Relaxed structures from a DFT study of interstitial Al inside the layer in free-standing monolayer 2H-WSe2

They can include metastable forms and reference structures, such as a clean host or a free molecule. Learned potentials proposed many of the starting structures, and made any amorphous part.

A slab (AlSe72W36, charge -2, net moment 1 μB), relaxed in r2SCAN+rVV10:
109
Lattice="19.7951 0 0 -9.8975 17.143 0 0 0 19" pbc="T T F"
Se 0 2.104 7.691
Se -6.431 13.244 7.674
Se 6.431 13.244 7.675
Se 3.293 1.932 7.842
Se 6.594 1.906 7.837
Se 9.898 1.908 7.838
Se 13.201 1.906 7.837
Se 16.503 1.931 7.841
Se -1.666 4.817 7.842
Se 1.667 4.818 7.842
Se 4.953 4.769 7.834
Se 8.25 4.762 7.837
Se 11.545 4.762 7.837
Se 14.842 4.769 7.834
Se -3.288 7.63 7.819
Se 0 7.637 7.829
Se 3.288 7.63 7.819
Se 6.594 7.61 7.831
Se 9.897 7.625 7.838
Se 13.201 7.61 7.832
Se -4.909 10.436 7.84
Se 4.91 10.436 7.841
Se -1.636 10.469 7.827
Se 1.636 10.469 7.827
Se -3.245 13.314 7.834
Se 0 13.325 7.828
Se 3.245 13.315 7.834
Se -4.931 16.165 7.848
Se -1.643 16.192 7.835
Se 1.644 16.192 7.835
Se 4.931 16.165 7.847
Se 8.216 10.471 7.851
Se 11.581 10.472 7.851
Se 9.897 13.291 7.878
Se -8.21 16.208 7.884
Se 8.211 16.209 7.885
W 3.338 0.026 9.5
W 6.612 0 9.5
W 9.898 0.002 9.5
W 13.184 0.001 9.5
W 16.457 0.026 9.5
W 0.001 0.45 9.5
W -1.609 2.916 9.5
W 1.608 2.916 9.5
W 4.948 2.871 9.5
W 8.244 2.857 9.5
W 11.551 2.857 9.5
W 14.847 2.87 9.5
W 6.6 5.716 9.5
W 9.898 5.722 9.5
W 13.195 5.716 9.5
W -3.316 5.756 9.5
W 0 5.756 9.5
W 3.318 5.757 9.5
W 4.929 8.533 9.5
W 14.865 8.535 9.5
W -1.647 8.575 9.5
W 1.648 8.575 9.5
W 8.231 8.553 9.5
W 11.564 8.553 9.5
W -3.265 11.411 9.5
W 0 11.425 9.5
W 3.265 11.411 9.5
W 9.898 11.391 9.5
W -6.513 11.464 9.5
W 6.516 11.463 9.5
W -7.857 14.052 9.5
W 7.857 14.053 9.5
W -4.921 14.199 9.5
W 4.92 14.201 9.5
W -1.624 14.284 9.5
W 1.624 14.283 9.5
Al 9.898 15.236 9.5
Se 8.216 10.471 11.15
Se 11.581 10.472 11.149
Se 9.897 13.291 11.122
Se -8.21 16.208 11.115
Se 8.211 16.209 11.115
Se 3.293 1.931 11.158
Se 6.594 1.906 11.163
Se 9.898 1.908 11.162
Se 13.201 1.906 11.163
Se 16.503 1.931 11.159
Se -1.666 4.817 11.158
Se 1.667 4.818 11.158
Se 4.953 4.769 11.166
Se 8.25 4.762 11.163
Se 11.545 4.762 11.163
Se 14.842 4.769 11.166
Se -3.288 7.63 11.181
Se 0 7.637 11.171
Se 3.288 7.63 11.182
Se 6.594 7.61 11.169
Se 9.897 7.625 11.163
Se 13.201 7.61 11.169
Se -4.909 10.436 11.161
Se 4.91 10.436 11.16
Se -1.636 10.469 11.173
Se 1.636 10.469 11.173
Se -3.245 13.315 11.166
Se 0 13.325 11.171
Se 3.245 13.315 11.166
Se -4.931 16.165 11.152
Se -1.643 16.192 11.165
Se 1.644 16.192 11.165
Se 4.932 16.165 11.152
Se 0 2.104 11.309
Se -6.431 13.245 11.326
Se 6.431 13.244 11.325

A slab (AlSe72W36, charge -2, net moment 1 μB), relaxed in r2SCAN+rVV10:
109
Lattice="19.7951 0 0 -9.8975 17.143 0 0 0 19" pbc="T T F"
Se 7.993 16.105 7.398
Se 9.84 1.919 7.521
Se 13.13 1.926 7.469
Se 16.447 1.938 7.487
Se 0.025 2.022 7.459
Se -1.662 4.829 7.469
Se 11.501 4.803 7.518
Se 14.81 4.807 7.481
Se -3.298 7.643 7.509
Se 0.022 7.615 7.532
Se 13.166 7.67 7.539
Se -1.634 10.467 7.529
Se 1.664 10.456 7.537
Se -0.01 13.308 7.523
Se 3.275 13.305 7.521
Se -1.684 16.172 7.542
Se 1.575 16.174 7.485
Se 4.806 16.165 7.471
Se 6.553 1.886 7.606
Se 1.673 4.746 7.579
Se 4.936 4.73 7.606
Se 8.215 4.78 7.564
Se 3.318 7.602 7.571
Se 6.606 7.638 7.59
Se 9.884 7.677 7.585
Se -4.929 10.48 7.574
Se 4.969 10.472 7.582
Se 8.296 10.55 7.639
Se -6.518 13.328 7.628
Se -3.293 13.321 7.607
Se 6.574 13.312 7.573
Se 3.289 1.783 7.717
Se 11.548 10.561 7.655
Se -4.984 16.143 7.702
Se 9.987 13.491 7.855
Se -8.365 16.203 8.102
W 13.094 0.012 9.139
W 19.174 0.236 9.065
W 14.78 2.893 9.124
W -1.66 2.969 9.139
W 6.429 17.11 9.128
W 8.23 2.868 9.223
W 11.511 2.876 9.16
W -0.02 5.716 9.195
W 6.589 5.724 9.248
W 9.875 5.739 9.214
W 13.175 5.741 9.171
W 16.482 5.735 9.155
W -4.934 8.554 9.2
W -1.636 8.564 9.187
W 1.658 8.565 9.212
W 4.945 8.572 9.246
W -3.246 11.389 9.235
W 0.014 11.408 9.198
W 3.288 11.422 9.213
W -1.607 14.271 9.222
W 1.628 14.277 9.174
W 4.882 14.283 9.195
W -0.024 17.14 9.178
W 4.937 2.849 9.3
W 1.641 2.873 9.271
W 3.293 5.714 9.253
W 8.242 8.605 9.265
W 11.552 8.6 9.252
W -6.5 11.42 9.308
W 6.584 11.445 9.272
W 8.046 14.379 9.302
W -3.256 17.109 9.269
W 9.906 11.477 9.352
W -4.883 14.201 9.366
W -7.875 14.085 9.55
W -6.455 17.094 9.504
Al 10.241 15.735 10.46
Se 9.9 1.909 10.847
Se 13.161 1.924 10.803
Se 16.427 1.956 10.758
Se 11.54 4.769 10.84
Se 14.824 4.769 10.81
Se -3.284 7.596 10.847
Se 1.613 16.191 10.834
Se 4.798 16.218 10.828
Se -0.085 1.943 10.857
Se 6.626 1.903 10.923
Se -1.692 4.79 10.852
Se 1.614 4.786 10.905
Se 4.947 4.78 10.931
Se 8.25 4.77 10.892
Se -0.003 7.609 10.861
Se 3.287 7.623 10.904
Se 6.592 7.628 10.915
Se 9.899 7.628 10.902
Se 13.209 7.606 10.872
Se -4.856 10.387 10.912
Se -1.6 10.434 10.879
Se 1.65 10.465 10.875
Se 4.919 10.477 10.905
Se -3.162 13.265 10.935
Se 0.036 13.31 10.867
Se 3.254 13.336 10.861
Se 6.474 13.34 10.945
Se -1.582 16.173 10.894
Se 3.28 1.953 11.002
Se 8.228 10.492 10.959
Se 11.586 10.467 10.959
Se -4.722 16.129 11.041
Se 7.886 16.278 11.011
Se 9.836 13.366 11.065
Se -6.317 13.111 11.175
Se -7.629 15.967 11.602

A slab (AlSe72W36, charge -2, net moment 1 μB), relaxed in r2SCAN+rVV10:
109
Lattice="19.7951 0 0 -9.8975 17.143 0 0 0 19" pbc="T T F"
Se 10.406 12.909 7.399
Se -6.262 13.199 7.825
Se -8.304 16.227 7.933
Se 3.279 1.913 8.041
Se 11.717 10.31 7.959
Se 8.201 10.467 7.998
Se -4.918 16.16 8.041
Se 7.996 16.461 7.988
Se 6.596 1.898 8.098
Se -0.064 2.009 8.053
Se -1.671 4.798 8.139
Se 1.637 4.786 8.094
Se 4.941 4.761 8.084
Se 8.246 4.755 8.108
Se -3.257 7.598 8.133
Se 0.014 7.623 8.125
Se 3.293 7.626 8.096
Se 6.586 7.61 8.069
Se 9.916 7.594 8.077
Se 13.249 7.568 8.106
Se -4.817 10.391 8.064
Se -1.585 10.453 8.121
Se 1.661 10.482 8.139
Se 4.914 10.494 8.095
Se -3.172 13.296 8.088
Se 3.257 13.354 8.147
Se 6.526 13.385 8.142
Se -1.628 16.185 8.128
Se 9.892 1.906 8.16
Se 13.166 1.925 8.197
Se 16.4 2.02 8.172
Se 11.548 4.756 8.153
Se 14.831 4.792 8.165
Se 0.031 13.33 8.152
Se 1.636 16.205 8.189
Se 4.874 16.222 8.241
Al 9.642 14.691 8.541
W -7.884 14.061 9.449
W 10.015 11.328 9.496
W -6.488 11.412 9.634
W -6.633 17.11 9.647
W 19.618 0.128 9.697
W 4.921 2.844 9.735
W 1.632 2.86 9.727
W 11.601 8.55 9.731
W 4.949 8.575 9.747
W 8.252 8.584 9.7
W 6.584 11.427 9.729
W -4.889 14.204 9.691
W -3.318 17.123 9.748
W 9.867 0.004 9.829
W -1.676 2.915 9.805
W 8.218 2.863 9.785
W 11.516 2.877 9.84
W -3.299 5.736 9.825
W 0.004 5.726 9.787
W 3.301 5.716 9.754
W 6.589 5.716 9.751
W 9.883 5.723 9.777
W 13.191 5.735 9.821
W -4.911 8.541 9.778
W -1.621 8.568 9.802
W 1.663 8.566 9.787
W -3.235 11.401 9.764
W 0.017 11.419 9.812
W 3.291 11.444 9.805
W -1.623 14.28 9.799
W 1.628 14.286 9.845
W 13.137 0.038 9.876
W 16.444 0.161 9.872
W 14.788 2.938 9.861
W 4.85 14.237 9.86
W 7.734 14.704 9.934
Se 9.831 13.428 10.899
Se -8.336 16.033 11.144
Se 8.351 10.544 11.284
Se 11.574 10.529 11.298
Se -5.018 16.146 11.345
Se 3.263 1.825 11.36
Se 0.011 1.936 11.427
Se 6.545 1.886 11.415
Se 1.667 4.745 11.417
Se 4.94 4.744 11.41
Se 8.219 4.78 11.436
Se 3.327 7.61 11.428
Se 6.623 7.644 11.394
Se 9.894 7.666 11.394
Se -4.932 10.475 11.393
Se 4.978 10.462 11.42
Se -6.551 13.265 11.371
Se -3.29 13.313 11.426
Se 9.842 1.922 11.481
Se 13.149 1.95 11.53
Se 16.45 2.039 11.528
Se -1.633 4.795 11.478
Se 11.509 4.803 11.478
Se 14.826 4.833 11.514
Se -3.278 7.639 11.477
Se 0.028 7.615 11.462
Se 13.199 7.656 11.457
Se -1.631 10.466 11.47
Se 1.668 10.457 11.468
Se -0.016 13.319 11.491
Se 3.238 13.309 11.531
Se 6.513 13.251 11.542
Se -1.705 16.19 11.461
Se 1.596 16.198 11.518
Se 4.9 16.214 11.512
Se 8.2 16.454 11.601

A slab (AlSe72W36, charge -2, net moment 1 μB), relaxed in HSE06:
109
Lattice="19.7233 0 0 -9.8616 17.0809 0 0 0 19" pbc="T T F"
Se -1.623 5.021 7.725
Se -7.982 15.997 7.689
Se 4.704 15.979 7.725
Se 3.318 1.907 7.845
Se 6.602 1.899 7.832
Se 9.876 1.891 7.832
Se 13.17 1.852 7.844
Se 8.243 4.739 7.833
Se 11.542 4.724 7.84
Se 14.846 4.745 7.85
Se 1.662 4.828 7.829
Se 4.951 4.751 7.84
Se 3.307 7.612 7.826
Se 6.593 7.582 7.832
Se 9.88 7.573 7.834
Se 13.164 7.582 7.832
Se -3.293 7.68 7.821
Se 0.024 7.693 7.823
Se -4.919 10.445 7.823
Se 1.632 10.447 7.82
Se 4.924 10.413 7.826
Se 8.224 10.418 7.84
Se 11.52 10.413 7.832
Se -1.645 10.471 7.82
Se -6.521 13.228 7.822
Se 3.214 13.216 7.822
Se 6.514 13.229 7.829
Se -3.277 13.28 7.826
Se -0.028 13.272 7.82
Se 9.871 13.253 7.844
Se -4.855 16.116 7.823
Se -1.643 16.12 7.822
Se 1.565 16.095 7.822
Se 16.534 1.841 7.903
Se 0.005 2.104 7.86
Se 8.044 16.027 7.86
W 18.31 0.819 9.499
W 4.963 2.845 9.495
W 8.241 2.844 9.494
W 11.524 2.819 9.494
W 14.804 2.831 9.495
W 1.74 2.952 9.496
W -1.593 3.342 9.497
W 3.307 5.737 9.494
W 6.6 5.691 9.494
W 9.89 5.678 9.494
W 13.183 5.691 9.494
W -3.232 5.818 9.495
W 0.005 5.83 9.495
W 4.945 8.534 9.493
W 8.234 8.52 9.494
W 11.521 8.522 9.494
W -4.934 8.572 9.494
W -1.641 8.605 9.494
W 1.668 8.582 9.493
W 3.265 11.348 9.493
W -6.546 11.356 9.495
W -3.281 11.394 9.494
W -0.009 11.394 9.493
W 6.548 11.35 9.494
W 9.881 11.36 9.495
W -8.141 14.122 9.498
W 8.178 14.099 9.496
W -4.899 14.216 9.496
W -1.646 14.227 9.494
W 1.59 14.2 9.493
W 4.817 14.164 9.494
Al -9.213 16.689 9.503
W 6.173 16.795 9.496
W 3.209 16.978 9.494
W -6.44 17.072 9.498
W -3.247 17.073 9.495
W -0.03 17.068 9.494
Se 16.532 1.842 11.089
Se 3.319 1.908 11.149
Se 13.17 1.852 11.144
Se 0.005 2.108 11.134
Se 11.542 4.724 11.148
Se 14.846 4.745 11.139
Se 4.952 4.752 11.149
Se 8.223 10.417 11.149
Se 9.87 13.252 11.149
Se 8.04 16.025 11.134
Se 6.603 1.899 11.158
Se 9.876 1.891 11.155
Se 8.243 4.739 11.154
Se 1.663 4.83 11.161
Se 3.307 7.613 11.161
Se 6.593 7.582 11.155
Se 9.88 7.573 11.154
Se 13.164 7.581 11.156
Se -3.293 7.681 11.167
Se 0.025 7.694 11.165
Se -4.918 10.444 11.166
Se 1.632 10.447 11.167
Se 4.923 10.413 11.161
Se 11.52 10.413 11.158
Se -1.645 10.471 11.167
Se -6.52 13.226 11.17
Se 3.213 13.215 11.164
Se 6.512 13.228 11.16
Se -3.275 13.279 11.164
Se -0.027 13.272 11.167
Se -4.853 16.115 11.17
Se -1.642 16.119 11.166
Se 1.565 16.095 11.165
Se -1.623 5.024 11.266
Se -7.978 15.995 11.311
Se 4.701 15.978 11.264

A slab (AlSe72W36, net moment 1 μB), relaxed in r2SCAN+rVV10:
109
Lattice="19.7951 0 0 -9.8975 17.143 0 0 0 19" pbc="T T F"
Se 3.302 1.908 6.845
Se 0.003 1.895 6.904
Se 6.59 1.906 6.865
Se 9.894 1.906 6.859
Se 13.195 1.904 6.86
Se 16.498 1.899 6.874
Se 1.65 4.747 6.876
Se -1.658 4.76 6.858
Se 4.945 4.757 6.866
Se 8.244 4.762 6.856
Se 11.543 4.762 6.854
Se 14.843 4.762 6.857
Se -3.301 7.62 6.854
Se 0.001 7.612 6.864
Se 3.297 7.616 6.859
Se 6.596 7.618 6.859
Se 9.893 7.618 6.854
Se 13.193 7.619 6.85
Se -4.951 10.476 6.854
Se -1.65 10.477 6.856
Se 1.65 10.478 6.859
Se 4.949 10.48 6.863
Se 8.245 10.478 6.86
Se 11.544 10.476 6.857
Se -6.605 13.329 6.859
Se -3.306 13.34 6.864
Se 0 13.335 6.859
Se 3.304 13.338 6.864
Se 6.604 13.339 6.873
Se 9.892 13.34 6.873
Se -8.257 16.2 6.905
Se -4.962 16.201 6.876
Se -1.654 16.193 6.859
Se 1.651 16.191 6.863
Se 4.955 16.195 6.872
Se 8.261 16.199 6.891
W 6.601 0.003 8.529
W 9.894 0.001 8.524
W 13.195 0.005 8.53
W 16.497 0 8.547
W 3.302 0.054 8.545
W 1.695 2.834 8.545
W 4.936 2.851 8.536
W 8.246 2.861 8.524
W 11.545 2.859 8.522
W 14.837 2.861 8.529
W 18.126 2.876 8.534
W -0.014 5.706 8.531
W 3.301 5.717 8.53
W 6.599 5.713 8.525
W 9.895 5.714 8.52
W 13.191 5.718 8.519
W 16.49 5.718 8.523
W -1.653 8.573 8.522
W 1.652 8.573 8.525
W 4.946 8.57 8.525
W 8.248 8.571 8.523
W 11.546 8.567 8.519
W 14.841 8.57 8.518
W -3.301 11.427 8.522
W -0.002 11.429 8.523
W 3.297 11.432 8.527
W 6.6 11.427 8.531
W 9.895 11.422 8.529
W 13.196 11.424 8.523
W -4.965 14.281 8.531
W -1.648 14.289 8.525
W 1.65 14.285 8.527
W 4.948 14.287 8.537
W 8.248 14.289 8.548
W 11.551 14.26 8.534
W 9.887 17.139 8.582
Se -0.001 1.949 10.23
Se 3.312 1.914 10.249
Se 6.602 1.907 10.195
Se 9.896 1.907 10.188
Se 13.188 1.909 10.193
Se 16.48 1.916 10.205
Se -1.667 4.778 10.202
Se 1.655 4.766 10.194
Se 4.951 4.766 10.195
Se 8.249 4.764 10.189
Se 11.543 4.765 10.187
Se 14.837 4.771 10.189
Se -3.305 7.624 10.187
Se -0.003 7.62 10.187
Se 3.298 7.622 10.193
Se 6.598 7.618 10.188
Se 9.896 7.616 10.187
Se 13.193 7.619 10.186
Se -4.949 10.471 10.187
Se -1.652 10.477 10.188
Se 1.646 10.478 10.191
Se 4.946 10.475 10.191
Se 8.246 10.469 10.194
Se 11.549 10.466 10.189
Se -6.594 13.312 10.202
Se -3.301 13.333 10.187
Se -0.002 13.332 10.191
Se 3.295 13.333 10.197
Se 6.59 13.323 10.207
Se 9.898 13.317 10.206
Se -8.211 16.17 10.23
Se -4.944 16.196 10.194
Se -1.649 16.191 10.193
Se 1.645 16.191 10.191
Se 4.934 16.191 10.206
Se 8.222 16.177 10.244
Al 0.235 0.132 12.155

A slab (AlSe72W36, net moment 1 μB), relaxed in HSE06:
109
Lattice="19.7233 0 0 -9.8616 17.0809 0 0 0 19" pbc="T T F"
Se 3.293 1.9 6.799
Se 6.569 1.898 6.823
Se 9.86 1.897 6.818
Se 13.149 1.896 6.819
Se 16.439 1.891 6.83
Se -1.65 4.743 6.817
Se 1.645 4.731 6.831
Se 4.929 4.739 6.823
Se 8.216 4.743 6.815
Se 11.502 4.743 6.814
Se 14.791 4.742 6.817
Se -3.288 7.591 6.814
Se 0.001 7.585 6.821
Se 3.287 7.589 6.817
Se 6.573 7.589 6.817
Se 9.859 7.589 6.814
Se 13.147 7.59 6.811
Se -4.931 10.437 6.814
Se -1.643 10.438 6.815
Se 1.645 10.438 6.818
Se 4.932 10.44 6.821
Se 8.217 10.438 6.819
Se 11.503 10.437 6.816
Se -6.579 13.28 6.817
Se -3.292 13.289 6.822
Se 0.001 13.286 6.819
Se 3.293 13.288 6.822
Se 6.581 13.289 6.83
Se 9.858 13.29 6.83
Se -4.942 16.139 6.832
Se -1.646 16.132 6.817
Se 1.646 16.132 6.821
Se 4.938 16.135 6.83
Se 8.227 16.137 6.84
Se 0.003 1.889 6.857
Se -8.224 16.138 6.857
W 6.578 0 8.483
W 9.86 -0.001 8.48
W 13.148 0.003 8.485
W 3.29 0.05 8.494
W 1.69 2.824 8.493
W 4.918 2.839 8.488
W 8.218 2.849 8.479
W 11.504 2.847 8.478
W 14.788 2.847 8.484
W 18.061 2.863 8.488
W -0.012 5.685 8.484
W 3.29 5.695 8.482
W 6.576 5.691 8.479
W 9.86 5.692 8.476
W 13.145 5.694 8.475
W 16.432 5.696 8.478
W -1.645 8.541 8.477
W 1.646 8.54 8.479
W 4.93 8.538 8.479
W 8.218 8.539 8.478
W 11.504 8.536 8.475
W 14.79 8.538 8.474
W -3.287 11.385 8.477
W -0.001 11.386 8.478
W 3.287 11.389 8.482
W 6.577 11.384 8.485
W 9.86 11.381 8.483
W 13.149 11.382 8.478
W -4.943 14.227 8.485
W -1.643 14.236 8.48
W 1.645 14.233 8.482
W 4.932 14.234 8.49
W 8.22 14.239 8.499
W 11.511 14.209 8.488
W 6.58 17.079 8.5
W 9.845 17.071 8.527
Se 6.577 1.898 10.144
Se 9.861 1.899 10.14
Se 13.143 1.901 10.144
Se 1.65 4.744 10.141
Se 4.933 4.746 10.144
Se 8.219 4.745 10.141
Se 11.502 4.745 10.138
Se 14.786 4.75 10.14
Se -3.291 7.595 10.138
Se -0.001 7.591 10.139
Se 3.287 7.592 10.143
Se 6.575 7.589 10.14
Se 9.861 7.588 10.138
Se 13.147 7.59 10.137
Se -4.93 10.433 10.138
Se -1.644 10.437 10.14
Se 1.642 10.438 10.141
Se 4.93 10.435 10.142
Se 8.218 10.431 10.144
Se 11.507 10.429 10.14
Se -3.288 13.284 10.139
Se -0.001 13.283 10.141
Se 3.285 13.283 10.147
Se -4.928 16.137 10.142
Se -1.642 16.131 10.144
Se 1.641 16.132 10.143
Se 0.001 1.932 10.172
Se 3.295 1.902 10.196
Se 16.425 1.906 10.155
Se -1.658 4.759 10.151
Se -6.569 13.265 10.152
Se 6.57 13.277 10.154
Se 9.863 13.271 10.155
Se -8.188 16.115 10.172
Se 4.922 16.132 10.155
Se 8.2 16.121 10.191
Al 0.346 0.206 12.201

A slab (AlSe72W36, charge +1, net moment 2 μB), relaxed in HSE06:
109
Lattice="19.7233 0 0 -9.8616 17.0809 0 0 0 19" pbc="T T F"
Se -1.652 5.033 7.724
Se 4.758 16.023 7.744
Se 6.574 1.895 7.838
Se 9.863 1.894 7.835
Se 13.166 1.886 7.844
Se -0.003 2.153 7.827
Se 4.934 4.744 7.839
Se 8.222 4.729 7.838
Se 11.515 4.727 7.842
Se 14.809 4.749 7.841
Se 1.655 4.87 7.817
Se 3.307 7.624 7.833
Se 6.581 7.568 7.834
Se 9.867 7.556 7.834
Se 13.154 7.571 7.833
Se -3.301 7.673 7.831
Se 0.023 7.702 7.827
Se -4.911 10.426 7.823
Se 4.93 10.416 7.83
Se 8.215 10.384 7.839
Se 11.524 10.379 7.838
Se -1.637 10.473 7.828
Se 1.644 10.462 7.826
Se -6.506 13.19 7.811
Se 3.251 13.24 7.833
Se 6.545 13.223 7.831
Se 9.882 13.172 7.824
Se -3.269 13.276 7.836
Se -0.007 13.288 7.829
Se -8.035 15.999 7.775
Se -4.867 16.099 7.818
Se -1.642 16.127 7.831
Se 1.595 16.119 7.835
Se 8.091 16.051 7.843
Se 3.263 1.891 7.867
Se 16.529 1.875 7.908
W 9.841 -0.001 9.501
W 18.379 0.893 9.499
W 4.932 2.846 9.501
W 8.222 2.836 9.501
W 11.514 2.826 9.501
W 14.806 2.854 9.5
W 1.679 3.025 9.5
W -1.594 3.367 9.5
W 3.302 5.739 9.501
W 6.578 5.68 9.501
W 9.866 5.671 9.501
W 13.165 5.683 9.501
W -3.292 5.794 9.5
W 0 5.833 9.5
W 4.948 8.537 9.501
W 8.224 8.497 9.501
W 11.512 8.494 9.501
W -4.941 8.56 9.501
W -1.639 8.6 9.501
W 1.668 8.593 9.501
W -6.537 11.329 9.501
W 6.563 11.342 9.501
W 9.872 11.31 9.501
W -3.281 11.385 9.501
W 0.003 11.405 9.501
W 3.283 11.364 9.501
W 11.589 14.027 9.501
W 8.213 14.077 9.5
W -4.911 14.205 9.501
W -1.637 14.233 9.501
W 1.624 14.219 9.501
W 4.874 14.185 9.501
Al 10.11 16.1 9.501
W 6.254 16.845 9.5
W -6.459 17.028 9.501
W 3.243 17.044 9.5
W -3.271 17.07 9.501
Se 3.262 1.891 11.134
Se 16.529 1.874 11.091
Se 6.574 1.895 11.163
Se 9.863 1.893 11.167
Se 13.167 1.886 11.157
Se -0.003 2.151 11.172
Se 4.934 4.744 11.163
Se 8.221 4.729 11.165
Se 11.515 4.726 11.16
Se 14.81 4.748 11.16
Se 1.655 4.87 11.184
Se 3.307 7.624 11.169
Se 6.581 7.568 11.168
Se 9.867 7.556 11.169
Se 13.155 7.571 11.168
Se -3.301 7.673 11.17
Se 0.023 7.701 11.174
Se -4.911 10.426 11.179
Se 4.93 10.416 11.172
Se 8.215 10.384 11.164
Se 11.524 10.379 11.164
Se -1.637 10.473 11.173
Se 1.644 10.462 11.175
Se -6.506 13.19 11.19
Se 3.251 13.24 11.169
Se 6.545 13.224 11.171
Se 9.882 13.172 11.177
Se -3.269 13.276 11.166
Se -0.007 13.288 11.173
Se -8.035 15.998 11.227
Se -4.867 16.1 11.183
Se -1.642 16.127 11.17
Se 1.596 16.119 11.166
Se 8.09 16.052 11.156
Se -1.652 5.032 11.276
Se 4.758 16.024 11.256

A slab (AlSe72W36, net moment 1 μB), relaxed in HSE06:
109
Lattice="19.7233 0 0 -9.8616 17.0809 0 0 0 19" pbc="T T F"
Se -1.655 5.028 7.732
Se -7.994 15.978 7.742
Se 4.731 16.01 7.742
Se 6.575 1.892 7.838
Se 9.862 1.891 7.835
Se 13.164 1.882 7.846
Se -0.007 2.147 7.841
Se 4.928 4.738 7.84
Se 8.219 4.729 7.838
Se 11.512 4.725 7.842
Se 14.809 4.74 7.844
Se 1.645 4.859 7.827
Se 3.301 7.618 7.833
Se 6.577 7.569 7.836
Se 9.863 7.559 7.834
Se 13.152 7.57 7.835
Se -3.304 7.669 7.831
Se 0.018 7.699 7.824
Se -4.914 10.424 7.823
Se 4.926 10.416 7.83
Se 8.213 10.394 7.841
Se 11.519 10.384 7.837
Se -1.641 10.467 7.827
Se 1.638 10.455 7.826
Se -6.509 13.19 7.82
Se 3.235 13.229 7.827
Se 6.538 13.233 7.841
Se 9.881 13.194 7.828
Se -3.268 13.267 7.832
Se -0.014 13.28 7.828
Se 8.066 16.038 7.842
Se -4.851 16.091 7.818
Se -1.641 16.12 7.83
Se 1.585 16.111 7.834
Se 3.264 1.877 7.867
Se 16.529 1.861 7.903
W 18.347 0.854 9.5
W 4.931 2.837 9.5
W 8.221 2.835 9.5
W 11.511 2.824 9.5
W 14.809 2.841 9.5
W 1.682 2.996 9.5
W -1.6 3.345 9.5
W 3.297 5.735 9.5
W 6.574 5.678 9.5
W 9.863 5.671 9.5
W 13.162 5.68 9.5
W -3.295 5.794 9.5
W -0.016 5.842 9.5
W 4.941 8.535 9.5
W 8.221 8.502 9.5
W 11.508 8.497 9.5
W -4.942 8.558 9.5
W -1.641 8.598 9.5
W 1.661 8.587 9.5
W -6.54 11.326 9.5
W 6.557 11.345 9.5
W 9.873 11.324 9.5
W -3.282 11.381 9.5
W -0.003 11.398 9.5
W 3.274 11.359 9.5
W 8.222 14.094 9.5
W 11.584 14.051 9.5
W -4.899 14.198 9.5
W -1.64 14.226 9.5
W 1.613 14.209 9.5
W 4.84 14.18 9.5
Al 10.217 16.268 9.499
W 6.227 16.825 9.5
W -6.444 17.011 9.5
W 3.225 17.037 9.5
W -3.262 17.066 9.5
W -0.024 17.074 9.5
Se 3.263 1.877 11.132
Se 16.529 1.861 11.097
Se 6.575 1.892 11.162
Se 9.862 1.891 11.165
Se 13.164 1.882 11.154
Se -0.007 2.147 11.159
Se 4.928 4.738 11.16
Se 8.218 4.729 11.162
Se 11.512 4.725 11.158
Se 14.809 4.74 11.156
Se 1.645 4.859 11.173
Se 3.301 7.618 11.167
Se 6.577 7.569 11.164
Se 9.863 7.559 11.166
Se 13.152 7.57 11.165
Se -3.304 7.669 11.169
Se 0.018 7.699 11.176
Se -4.914 10.424 11.177
Se 4.926 10.416 11.17
Se 8.213 10.394 11.16
Se 11.519 10.384 11.163
Se -1.641 10.467 11.173
Se 1.638 10.454 11.174
Se -6.509 13.19 11.18
Se 3.235 13.229 11.173
Se 6.538 13.233 11.159
Se 9.881 13.194 11.172
Se -3.268 13.267 11.168
Se -0.014 13.28 11.172
Se 8.066 16.038 11.158
Se -4.852 16.091 11.182
Se -1.641 16.12 11.17
Se 1.585 16.111 11.166
Se -1.655 5.028 11.268
Se -7.995 15.979 11.257
Se 4.731 16.01 11.258
